Relaxed structures from a DFT study of N at the coincidence interface of Ru(0001) with Ti(0001)

They can include metastable forms and reference structures, such as a clean host or a free molecule. Learned potentials proposed many of the starting structures, and made any amorphous part.

A periodic cell (NRu96Ti52), relaxed in r2SCAN with the first 29 atoms held:
149
Lattice="10.8168 0 0 -5.4084 9.3676 0 -5.4084 3.1225 21.8611" pbc="T T T"
Ti -4.581 6.018 18.827
Ti 5.49 3.174 18.908
Ti -2.504 3.744 18.884
Ti 0.239 4.628 18.886
Ti 3.228 5.356 18.884
Ti -1.746 6.794 18.908
Ti 1.175 7.486 18.897
Ti -6.671 8.085 18.908
Ti -3.651 8.953 18.884
Ti -0.779 9.666 18.897
Ti -8.731 10.269 18.897
Ti -5.787 10.888 18.886
Ti -2.787 11.906 18.886
Ru 3.575 4.398 21.034
Ru -4.574 4.484 21.018
Ru -1.848 4.523 21.034
Ru -5.912 6.779 21.018
Ru -3.257 6.791 21.018
Ru -0.455 6.775 21.002
Ru 2.245 6.794 21.012
Ru -4.653 9.132 21.034
Ru -1.913 9.085 21.012
Ru 0.827 9.14 21.046
Ru -7.3 9.213 21.002
Ru -0.58 11.433 21.002
Ru -8.667 11.541 21.012
Ru 0.93 4.431 21.095
Ru -3.303 11.407 21.095
Ru -5.962 11.584 21.095
Ru -0.524 2.104 1.32
Ru 2.183 2.107 1.321
Ru 4.906 2.11 1.339
Ru 7.614 2.116 1.347
Ru 3.547 4.431 1.311
Ru 6.255 4.447 1.306
Ru -1.867 4.47 1.31
Ru 0.827 4.451 1.32
Ru -3.236 6.806 1.308
Ru -0.536 6.808 1.34
Ru 2.178 6.766 1.347
Ru 4.875 6.776 1.308
Ru -4.603 9.129 1.311
Ru -1.895 9.148 1.348
Ru 3.524 9.113 1.339
Ru 0.828 9.133 1.362
Ru 0.829 1.319 3.432
Ru 3.53 1.329 3.435
Ru 8.951 1.319 3.437
Ru -0.522 3.661 3.433
Ru 2.18 3.662 3.431
Ru 4.89 3.667 3.427
Ru 7.6 3.669 3.432
Ru -1.88 6.003 3.426
Ru 0.824 5.997 3.437
Ru 3.536 5.992 3.431
Ru 6.238 6.003 3.435
Ru -3.239 8.348 3.431
Ru 4.887 8.34 3.427
Ru 6.246 1.329 3.451
Ru -0.533 8.347 3.454
Ru 2.185 8.336 3.452
Ru -0.519 2.094 5.59
Ru 2.179 2.094 5.589
Ru 4.878 2.089 5.585
Ru 7.591 2.088 5.593
Ru -1.865 4.427 5.586
Ru 0.827 4.434 5.59
Ru 3.526 4.436 5.581
Ru 6.236 4.428 5.567
Ru -3.214 6.772 5.569
Ru -0.512 6.774 5.585
Ru 2.185 6.782 5.591
Ru 4.887 6.783 5.568
Ru -4.57 9.125 5.585
Ru -1.869 9.118 5.588
Ru 0.83 9.121 5.583
Ru 3.536 9.132 5.585
Ru -1.881 1.325 7.724
Ru 0.831 1.304 7.717
Ru 3.528 1.289 7.697
Ru 6.224 1.312 7.7
Ru -3.24 3.643 7.682
Ru -0.527 3.638 7.724
Ru 4.859 3.645 7.677
Ru 2.185 3.657 7.696
Ru -4.57 5.985 7.666
Ru -1.849 5.971 7.681
Ru 0.852 6 7.699
Ru 3.547 6.006 7.681
Ru -5.922 8.349 7.675
Ru -3.205 8.31 7.675
Ru -0.515 8.319 7.711
Ru 2.192 8.348 7.699
Ru 2.191 2.101 9.832
Ru 4.825 2.087 9.848
Ru 0.807 4.428 9.838
Ru 6.147 4.428 9.782
Ru -3.184 6.655 9.817
Ru 4.98 6.826 9.792
Ru -4.476 9.091 9.817
Ru 0.833 9.118 9.826
Ru 3.554 9.128 9.835
Ru -0.473 2.07 9.895
Ru 7.535 2.091 9.872
Ru -1.899 4.355 9.86
Ru 3.472 4.489 9.87
Ru -0.479 6.727 9.866
Ru 2.236 6.821 9.864
Ru -1.859 9.055 9.874
Ti -5.581 9.284 11.933
Ti -2.206 2.304 12.04
Ti 1.062 3.101 12.01
Ti 3.932 3.59 12.014
Ti -4.033 4.497 12.023
Ti -1.271 5.256 11.996
Ti 1.549 5.879 11.99
Ti 4.385 6.438 11.999
Ti -3.372 7.455 12.006
Ti -0.453 8.067 11.989
Ti 2.384 8.693 12.002
Ti -2.466 10.235 11.987
Ti 0.447 10.847 12
N -0.346 1.829 12.101
Ti -5.768 11.121 14.19
Ti 5.467 3.206 14.283
Ti 3.268 5.317 14.297
Ti -4.608 6.089 14.259
Ti -1.697 6.816 14.285
Ti 1.218 7.506 14.294
Ti -6.69 8.21 14.287
Ti -3.751 8.971 14.341
Ti -0.84 9.681 14.287
Ti 2.069 10.363 14.336
Ti 2.557 2.49 14.359
Ti -2.505 3.946 14.36
Ti 0.388 4.665 14.367
Ti 0.809 2.906 16.608
Ti 3.803 3.671 16.589
Ti -4.147 4.36 16.585
Ti -1.287 5.149 16.6
Ti 1.666 5.79 16.608
Ti -6.263 6.512 16.562
Ti -3.348 7.264 16.569
Ti -0.436 7.972 16.612
Ti 2.483 8.658 16.626
Ti -5.444 9.393 16.556
Ti -2.495 10.135 16.618
Ti 0.407 10.867 16.611
Ti -7.44 11.56 16.582

A periodic cell (NRu96Ti52), relaxed in r2SCAN with the first 29 atoms held:
149
Lattice="10.8168 0 0 -5.4084 9.3676 0 -5.4084 3.1225 21.8611" pbc="T T T"
Ti -4.581 6.018 18.827
Ti 5.49 3.174 18.908
Ti -2.504 3.744 18.884
Ti 0.239 4.628 18.886
Ti 3.228 5.356 18.884
Ti -1.746 6.794 18.908
Ti 1.175 7.486 18.897
Ti -6.671 8.085 18.908
Ti -3.651 8.953 18.884
Ti -0.779 9.666 18.897
Ti -8.731 10.269 18.897
Ti -5.787 10.888 18.886
Ti -2.787 11.906 18.886
Ru 3.575 4.398 21.034
Ru -4.574 4.484 21.018
Ru -1.848 4.523 21.034
Ru -5.912 6.779 21.018
Ru -3.257 6.791 21.018
Ru -0.455 6.775 21.002
Ru 2.245 6.794 21.012
Ru -4.653 9.132 21.034
Ru -1.913 9.085 21.012
Ru 0.827 9.14 21.046
Ru -7.3 9.213 21.002
Ru -0.58 11.433 21.002
Ru -8.667 11.541 21.012
Ru 0.93 4.431 21.095
Ru -3.303 11.407 21.095
Ru -5.962 11.584 21.095
Ru -0.525 2.107 1.321
Ru 2.182 2.111 1.321
Ru 4.905 2.113 1.341
Ru 7.612 2.12 1.349
Ru 3.545 4.434 1.31
Ru -1.868 4.474 1.314
Ru 0.826 4.455 1.322
Ru 6.254 4.451 1.31
Ru -3.236 6.811 1.31
Ru -0.537 6.811 1.34
Ru 2.176 6.769 1.346
Ru 4.875 6.778 1.307
Ru -4.604 9.133 1.31
Ru 3.524 9.117 1.341
Ru -1.897 9.151 1.349
Ru 0.826 9.137 1.363
Ru 0.827 1.325 3.433
Ru 3.528 1.333 3.437
Ru 8.948 1.324 3.438
Ru -0.524 3.668 3.431
Ru 2.179 3.668 3.429
Ru 4.889 3.674 3.427
Ru 7.599 3.677 3.433
Ru -1.88 6.011 3.43
Ru 0.821 6.003 3.437
Ru 3.534 5.998 3.431
Ru 6.238 6.01 3.437
Ru 2.182 8.341 3.45
Ru 4.886 8.345 3.425
Ru -3.239 8.353 3.435
Ru 6.242 1.334 3.457
Ru -0.536 8.352 3.456
Ru -0.523 2.105 5.589
Ru 2.179 2.105 5.58
Ru 4.871 2.095 5.584
Ru 7.584 2.108 5.588
Ru -1.867 4.439 5.592
Ru 0.827 4.443 5.592
Ru 3.524 4.445 5.581
Ru 6.234 4.439 5.57
Ru -3.213 6.78 5.577
Ru -0.517 6.782 5.594
Ru 2.178 6.79 5.588
Ru 4.886 6.793 5.566
Ru -4.571 9.131 5.58
Ru -1.871 9.127 5.598
Ru 0.827 9.126 5.583
Ru 3.53 9.137 5.58
Ru -1.892 1.327 7.696
Ru 0.845 1.313 7.693
Ru 3.511 1.301 7.717
Ru 6.212 1.317 7.698
Ru -3.24 3.672 7.705
Ru -0.52 3.658 7.722
Ru 2.181 3.663 7.7
Ru 4.863 3.653 7.668
Ru -4.573 6 7.676
Ru -1.853 5.979 7.722
Ru 0.844 6.003 7.71
Ru 3.543 6.02 7.671
Ru -3.212 8.318 7.689
Ru -0.519 8.335 7.721
Ru -5.929 8.368 7.658
Ru 2.188 8.36 7.702
Ru -0.484 2.031 9.805
Ru 4.805 2.107 9.842
Ru 7.489 2.109 9.797
Ru 3.503 4.499 9.842
Ru 6.119 4.457 9.806
Ru -3.195 6.664 9.836
Ru 2.237 6.819 9.847
Ru 4.953 6.856 9.766
Ru -4.512 9.115 9.838
Ru 0.833 9.125 9.841
Ru 2.127 2.146 9.902
Ru -1.865 4.331 9.906
Ru 0.839 4.426 9.862
Ru -0.49 6.766 9.867
Ru -1.866 9.058 9.909
Ru 3.556 9.165 9.871
Ti -2.196 1.855 11.934
Ti 0.257 3.11 12.042
Ti 3.786 3.59 12.011
Ti -3.86 4.316 11.981
Ti 1.637 5.716 11.991
Ti 4.527 6.322 11.991
Ti -3.381 7.484 12.017
Ti 2.413 8.504 11.988
Ti -5.503 9.364 11.992
Ti -2.621 10.275 11.959
Ti 0.409 10.836 11.98
N -1.822 3.774 12.134
Ti -1.165 5.609 12.056
Ti -0.489 8.204 12.062
Ti -2.286 3.814 14.194
Ti 2.399 2.49 14.302
Ti 5.49 3.193 14.275
Ti 3.298 5.373 14.32
Ti -4.525 6.033 14.258
Ti 1.192 7.453 14.28
Ti -6.644 8.168 14.265
Ti -3.771 8.968 14.327
Ti -0.91 9.783 14.3
Ti 2.012 10.303 14.289
Ti 0.491 4.689 14.395
Ti -1.732 6.865 14.361
Ti -5.838 10.955 14.385
Ti 3.776 3.636 16.541
Ti -4.092 4.346 16.531
Ti 0.818 2.912 16.616
Ti -1.291 5.107 16.577
Ti 1.666 5.801 16.632
Ti -6.239 6.484 16.565
Ti -3.362 7.277 16.593
Ti -0.42 7.988 16.61
Ti 2.509 8.645 16.606
Ti -5.44 9.322 16.612
Ti -2.539 10.15 16.599
Ti 0.407 10.848 16.618
Ti -7.505 11.56 16.582

A periodic cell (NRu96Ti52), relaxed in r2SCAN with the first 29 atoms held:
149
Lattice="10.8168 0 0 -5.4084 9.3676 0 -5.4084 3.1225 21.8611" pbc="T T T"
Ti -4.581 6.018 18.827
Ti 5.49 3.174 18.908
Ti -2.504 3.744 18.884
Ti 0.239 4.628 18.886
Ti 3.228 5.356 18.884
Ti -1.746 6.794 18.908
Ti 1.175 7.486 18.897
Ti -6.671 8.085 18.908
Ti -3.651 8.953 18.884
Ti -0.779 9.666 18.897
Ti -8.731 10.269 18.897
Ti -5.787 10.888 18.886
Ti -2.787 11.906 18.886
Ru 3.575 4.398 21.034
Ru -4.574 4.484 21.018
Ru -1.848 4.523 21.034
Ru -5.912 6.779 21.018
Ru -3.257 6.791 21.018
Ru -0.455 6.775 21.002
Ru 2.245 6.794 21.012
Ru -4.653 9.132 21.034
Ru -1.913 9.085 21.012
Ru 0.827 9.14 21.046
Ru -7.3 9.213 21.002
Ru -0.58 11.433 21.002
Ru -8.667 11.541 21.012
Ru 0.93 4.431 21.095
Ru -3.303 11.407 21.095
Ru -5.962 11.584 21.095
Ru -0.525 2.125 1.318
Ru 2.184 2.128 1.315
Ru 4.908 2.13 1.336
Ru 7.613 2.136 1.345
Ru -1.867 4.49 1.305
Ru 0.828 4.47 1.317
Ru 3.548 4.45 1.306
Ru 6.256 4.468 1.306
Ru -3.236 6.829 1.302
Ru -0.535 6.829 1.335
Ru 2.18 6.786 1.345
Ru 4.876 6.797 1.306
Ru 3.525 9.134 1.337
Ru -4.603 9.152 1.309
Ru -1.894 9.17 1.342
Ru 0.831 9.154 1.359
Ru 0.831 1.36 3.427
Ru 3.532 1.368 3.43
Ru 6.245 1.364 3.45
Ru 8.952 1.357 3.435
Ru -0.52 3.699 3.425
Ru 2.184 3.697 3.431
Ru 4.89 3.702 3.424
Ru 7.598 3.706 3.427
Ru -1.88 6.041 3.422
Ru 0.827 6.032 3.429
Ru 3.538 6.027 3.427
Ru 6.237 6.041 3.427
Ru -3.238 8.39 3.424
Ru -0.532 8.386 3.443
Ru 2.187 8.372 3.447
Ru 4.888 8.378 3.421
Ru -3.22 6.837 5.546
Ru -0.518 2.149 5.585
Ru 2.186 2.147 5.587
Ru 4.884 2.144 5.585
Ru 7.59 2.143 5.589
Ru -1.869 4.476 5.569
Ru 0.834 4.485 5.585
Ru 3.533 4.489 5.583
Ru 6.233 4.485 5.565
Ru -0.502 6.827 5.567
Ru 2.192 6.835 5.584
Ru 4.883 6.845 5.565
Ru -4.575 9.187 5.575
Ru -1.863 9.178 5.579
Ru 0.84 9.172 5.577
Ru 3.536 9.184 5.584
Ru -1.854 6.042 7.629
Ru -4.582 6.064 7.643
Ru -1.879 1.395 7.709
Ru 0.83 1.383 7.704
Ru 3.541 1.359 7.701
Ru 6.229 1.373 7.708
Ru -3.247 3.717 7.673
Ru -0.527 3.715 7.697
Ru 2.189 3.721 7.7
Ru 4.881 3.712 7.684
Ru 0.868 6.055 7.685
Ru 3.552 6.079 7.683
Ru -5.923 8.432 7.676
Ru -3.212 8.408 7.656
Ru -0.501 8.39 7.682
Ru 2.201 8.407 7.71
Ru -3.197 6.817 9.668
Ru 2.192 2.183 9.849
Ru -1.92 4.491 9.8
Ru 3.504 4.549 9.847
Ru 6.151 4.574 9.819
Ru -0.48 6.764 9.752
Ru 4.963 6.94 9.817
Ru 0.846 9.174 9.824
Ru -0.508 2.194 9.899
Ru 4.846 2.171 9.889
Ru 7.523 2.187 9.863
Ru 0.829 4.476 9.857
Ru 2.234 6.872 9.897
Ru -1.844 9.124 9.857
Ru -4.479 9.217 9.867
Ru 3.563 9.247 9.854
Ti -0.452 7.875 11.937
Ti -2.042 1.992 11.973
Ti 0.87 2.703 12.048
Ti 3.82 3.471 12.012
Ti -4.068 4.069 11.993
Ti -1.139 4.881 12.025
Ti 1.641 5.594 11.983
Ti 4.443 6.258 11.992
Ti -3.49 7.23 11.981
Ti 2.439 8.498 11.979
Ti -5.567 9.225 11.984
Ti -2.5 10.105 11.993
Ti 0.455 10.66 11.983
N -1.789 6.608 12.538
Ti 2.518 2.355 14.334
Ti 5.406 3.026 14.288
Ti -2.482 3.679 14.344
Ti 3.296 5.213 14.316
Ti -4.684 5.933 14.314
Ti 1.256 7.384 14.311
Ti -6.667 8.071 14.276
Ti -3.788 8.911 14.322
Ti -0.816 9.551 14.321
Ti 2.096 10.245 14.27
Ti -5.844 10.967 14.314
Ti 0.431 4.44 14.361
Ti -1.655 6.657 14.406
Ti 0.838 2.83 16.633
Ti 3.789 3.591 16.584
Ti -4.145 4.293 16.561
Ti -1.284 5 16.618
Ti 1.636 5.725 16.608
Ti -6.291 6.443 16.582
Ti -3.384 7.221 16.577
Ti -0.405 7.926 16.638
Ti 2.495 8.61 16.612
Ti -5.438 9.294 16.582
Ti -2.494 10.072 16.609
Ti 0.429 10.796 16.61
Ti -7.48 11.485 16.616

A periodic cell (NRu96Ti52), relaxed in r2SCAN with the first 29 atoms held:
149
Lattice="10.8168 0 0 -5.4084 9.3676 0 -5.4084 3.1225 21.8611" pbc="T T T"
Ti -4.581 6.018 18.827
Ti 5.49 3.174 18.908
Ti -2.504 3.744 18.884
Ti 0.239 4.628 18.886
Ti 3.228 5.356 18.884
Ti -1.746 6.794 18.908
Ti 1.175 7.486 18.897
Ti -6.671 8.085 18.908
Ti -3.651 8.953 18.884
Ti -0.779 9.666 18.897
Ti -8.731 10.269 18.897
Ti -5.787 10.888 18.886
Ti -2.787 11.906 18.886
Ru 3.575 4.398 21.034
Ru -4.574 4.484 21.018
Ru -1.848 4.523 21.034
Ru -5.912 6.779 21.018
Ru -3.257 6.791 21.018
Ru -0.455 6.775 21.002
Ru 2.245 6.794 21.012
Ru -4.653 9.132 21.034
Ru -1.913 9.085 21.012
Ru 0.827 9.14 21.046
Ru -7.3 9.213 21.002
Ru -0.58 11.433 21.002
Ru -8.667 11.541 21.012
Ru 0.93 4.431 21.095
Ru -3.303 11.407 21.095
Ru -5.962 11.584 21.095
Ru -0.508 2.114 1.316
Ru 2.199 2.119 1.315
Ru 4.923 2.121 1.336
Ru 7.63 2.125 1.341
Ru 3.564 4.442 1.307
Ru -1.85 4.481 1.304
Ru 0.845 4.462 1.319
Ru 6.272 4.458 1.302
Ru -3.219 6.819 1.305
Ru -0.518 6.819 1.337
Ru 2.196 6.776 1.344
Ru 4.891 6.788 1.308
Ru -4.587 9.141 1.308
Ru 3.54 9.122 1.336
Ru -1.88 9.16 1.342
Ru 0.844 9.142 1.36
Ru 0.86 1.338 3.431
Ru 3.559 1.348 3.433
Ru 6.272 1.345 3.442
Ru 8.982 1.334 3.429
Ru -0.49 3.679 3.423
Ru 2.213 3.679 3.428
Ru 4.92 3.685 3.422
Ru 7.63 3.687 3.426
Ru -1.85 6.025 3.421
Ru 0.854 6.016 3.431
Ru 3.566 6.012 3.428
Ru 6.268 6.025 3.425
Ru -3.211 8.372 3.427
Ru -0.507 8.368 3.449
Ru 2.214 8.355 3.449
Ru 4.916 8.361 3.423
Ru 6.278 4.465 5.546
Ru -0.478 2.117 5.581
Ru 2.227 2.126 5.589
Ru 4.92 2.115 5.58
Ru 7.631 2.105 5.572
Ru -1.815 4.457 5.559
Ru 0.885 4.463 5.579
Ru 3.572 4.469 5.579
Ru -3.17 6.811 5.558
Ru -0.46 6.804 5.58
Ru 2.229 6.809 5.587
Ru 4.926 6.819 5.568
Ru 0.872 9.143 5.581
Ru 3.577 9.149 5.585
Ru -4.533 9.153 5.586
Ru -1.83 9.151 5.588
Ru -3.177 3.668 7.627
Ru -4.516 6.044 7.64
Ru -1.794 6.022 7.649
Ru -1.833 1.342 7.697
Ru 0.886 1.345 7.702
Ru 3.589 1.332 7.711
Ru 6.268 1.34 7.684
Ru -0.44 3.676 7.675
Ru 2.251 3.701 7.708
Ru 4.925 3.682 7.657
Ru 0.913 6.019 7.702
Ru 3.604 6.049 7.687
Ru -5.876 8.384 7.697
Ru -3.16 8.354 7.683
Ru -0.467 8.355 7.707
Ru 2.242 8.378 7.716
Ru -1.799 4.412 9.697
Ru 6.302 4.481 9.669
Ru 2.231 2.143 9.841
Ru 7.579 2.141 9.8
Ru -3.105 6.738 9.788
Ru -0.417 6.754 9.835
Ru 5.068 6.866 9.847
Ru 0.874 9.155 9.837
Ru -0.449 2.121 9.859
Ru 4.886 2.18 9.89
Ru 0.905 4.425 9.914
Ru 3.639 4.536 9.873
Ru 2.286 6.848 9.861
Ru -1.805 9.11 9.895
Ru -4.451 9.18 9.863
Ru 3.609 9.185 9.887
Ti -1.416 5.197 11.944
Ti -2.175 2.111 11.972
Ti 0.673 2.799 12.048
Ti 3.455 3.548 12.032
Ti 6.359 4.286 12.011
Ti 1.443 5.756 11.977
Ti 4.224 6.446 11.993
Ti -3.574 7.369 11.997
Ti -0.583 7.998 11.973
Ti 2.29 8.621 11.978
Ti -5.636 9.295 12.001
Ti -2.623 10.155 12.011
Ti 0.265 10.738 12.001
N -2.664 3.906 12.523
Ti 2.36 2.412 14.348
Ti 5.2 3.105 14.321
Ti 0.33 4.554 14.342
Ti 3.197 5.29 14.304
Ti -4.761 6.077 14.307
Ti -1.763 6.775 14.309
Ti 1.112 7.433 14.264
Ti -6.805 8.148 14.286
Ti -3.863 8.935 14.307
Ti -0.954 9.584 14.312
Ti 1.958 10.281 14.326
Ti -2.578 3.758 14.4
Ti -5.945 10.986 14.364
Ti 0.751 2.883 16.639
Ti 3.705 3.624 16.602
Ti -4.245 4.338 16.57
Ti -1.331 5.112 16.589
Ti 1.597 5.761 16.604
Ti -6.335 6.48 16.58
Ti -3.382 7.251 16.571
Ti -0.476 7.938 16.615
Ti 2.429 8.633 16.616
Ti -5.479 9.303 16.587
Ti -2.567 10.113 16.606
Ti 0.364 10.84 16.614
Ti -7.531 11.481 16.643

A periodic cell (NRu96Ti52), relaxed in r2SCAN with the first 29 atoms held:
149
Lattice="10.8168 0 0 -5.4084 9.3676 0 -5.4084 3.1225 21.8611" pbc="T T T"
Ti -4.581 6.018 18.827
Ti 5.49 3.174 18.908
Ti -2.504 3.744 18.884
Ti 0.239 4.628 18.886
Ti 3.228 5.356 18.884
Ti -1.746 6.794 18.908
Ti 1.175 7.486 18.897
Ti -6.671 8.085 18.908
Ti -3.651 8.953 18.884
Ti -0.779 9.666 18.897
Ti -8.731 10.269 18.897
Ti -5.787 10.888 18.886
Ti -2.787 11.906 18.886
Ru 3.575 4.398 21.034
Ru -4.574 4.484 21.018
Ru -1.848 4.523 21.034
Ru -5.912 6.779 21.018
Ru -3.257 6.791 21.018
Ru -0.455 6.775 21.002
Ru 2.245 6.794 21.012
Ru -4.653 9.132 21.034
Ru -1.913 9.085 21.012
Ru 0.827 9.14 21.046
Ru -7.3 9.213 21.002
Ru -0.58 11.433 21.002
Ru -8.667 11.541 21.012
Ru 0.93 4.431 21.095
Ru -3.303 11.407 21.095
Ru -5.962 11.584 21.095
Ru -0.532 2.103 1.321
Ru 2.175 2.107 1.319
Ru 4.898 2.109 1.338
Ru 7.605 2.117 1.344
Ru 3.537 4.431 1.308
Ru 6.245 4.447 1.307
Ru -1.876 4.471 1.31
Ru 0.819 4.452 1.322
Ru -3.244 6.807 1.307
Ru -0.545 6.808 1.336
Ru 2.168 6.765 1.343
Ru 4.866 6.774 1.303
Ru -4.611 9.129 1.308
Ru -1.904 9.147 1.345
Ru 3.516 9.113 1.338
Ru 0.82 9.133 1.361
Ru 0.815 1.317 3.429
Ru 3.517 1.327 3.432
Ru 6.228 1.327 3.448
Ru 8.937 1.316 3.433
Ru -0.538 3.663 3.419
Ru 2.167 3.663 3.429
Ru 4.873 3.668 3.426
Ru 7.583 3.671 3.428
Ru -1.897 6.006 3.425
Ru 0.81 5.998 3.433
Ru 3.518 5.991 3.43
Ru 6.224 6.002 3.429
Ru -3.254 8.348 3.43
Ru -0.547 8.348 3.448
Ru 2.171 8.334 3.448
Ru 4.872 8.34 3.424
Ru -0.542 2.09 5.578
Ru 2.165 2.097 5.567
Ru 4.857 2.086 5.585
Ru 7.567 2.09 5.566
Ru -1.897 4.434 5.576
Ru 0.813 4.44 5.58
Ru 3.501 4.434 5.585
Ru 6.211 4.424 5.568
Ru -3.237 6.773 5.572
Ru -0.535 6.776 5.572
Ru 2.155 6.783 5.592
Ru 4.863 6.782 5.557
Ru -4.591 9.126 5.58
Ru -1.89 9.119 5.59
Ru 0.808 9.122 5.582
Ru 3.513 9.13 5.585
Ru -1.911 1.316 7.705
Ru 0.821 1.297 7.697
Ru 3.501 1.288 7.701
Ru 6.198 1.312 7.701
Ru -3.283 3.637 7.689
Ru -0.547 3.65 7.659
Ru 4.833 3.642 7.679
Ru 2.147 3.656 7.712
Ru -4.604 5.982 7.652
Ru -1.886 5.98 7.687
Ru 0.82 6 7.723
Ru 3.51 6.008 7.673
Ru -3.24 8.314 7.681
Ru -0.538 8.322 7.706
Ru 2.168 8.35 7.705
Ru -5.945 8.355 7.658
Ru 4.909 6.814 9.727
Ru -0.523 2.004 9.793
Ru -1.98 4.401 9.793
Ru 6.12 4.432 9.808
Ru -3.245 6.65 9.816
Ru 0.809 9.127 9.833
Ru 2.15 2.104 9.873
Ru 4.788 2.08 9.857
Ru 7.506 2.079 9.87
Ru 0.822 4.439 9.86
Ru 3.445 4.495 9.853
Ru -0.546 6.743 9.877
Ru 2.193 6.816 9.882
Ru -1.89 9.04 9.861
Ru -4.547 9.108 9.851
Ru 3.567 9.157 9.871
N -0.623 3.561 11.053
Ti -1.95 2.295 12.026
Ti 3.931 3.615 12.004
Ti -3.931 4.433 12.031
Ti 1.68 5.813 12.043
Ti 4.537 6.469 11.993
Ti -3.283 7.477 12.005
Ti -0.343 8.077 11.969
Ti 2.487 8.702 11.996
Ti -5.441 9.465 12.042
Ti -2.417 10.238 11.96
Ti 0.546 10.897 11.978
Ti -1.136 5.216 12.095
Ti 0.928 2.975 12.165
Ti 5.487 3.21 14.292
Ti -2.431 3.909 14.342
Ti 3.352 5.327 14.306
Ti -4.531 6.09 14.267
Ti -1.631 6.843 14.314
Ti 1.281 7.519 14.301
Ti -6.615 8.205 14.288
Ti -3.69 9.02 14.309
Ti -0.779 9.691 14.264
Ti 2.14 10.399 14.3
Ti 2.607 2.466 14.359
Ti 0.462 4.663 14.384
Ti -5.79 11.085 14.363
Ti 0.861 2.913 16.639
Ti 3.817 3.664 16.59
Ti -4.117 4.364 16.579
Ti -1.265 5.135 16.606
Ti 1.695 5.805 16.619
Ti -6.236 6.505 16.569
Ti -3.318 7.274 16.566
Ti -0.401 7.974 16.615
Ti 2.526 8.685 16.611
Ti -5.401 9.351 16.595
Ti -2.471 10.133 16.609
Ti 0.441 10.858 16.607
Ti -7.459 11.568 16.618
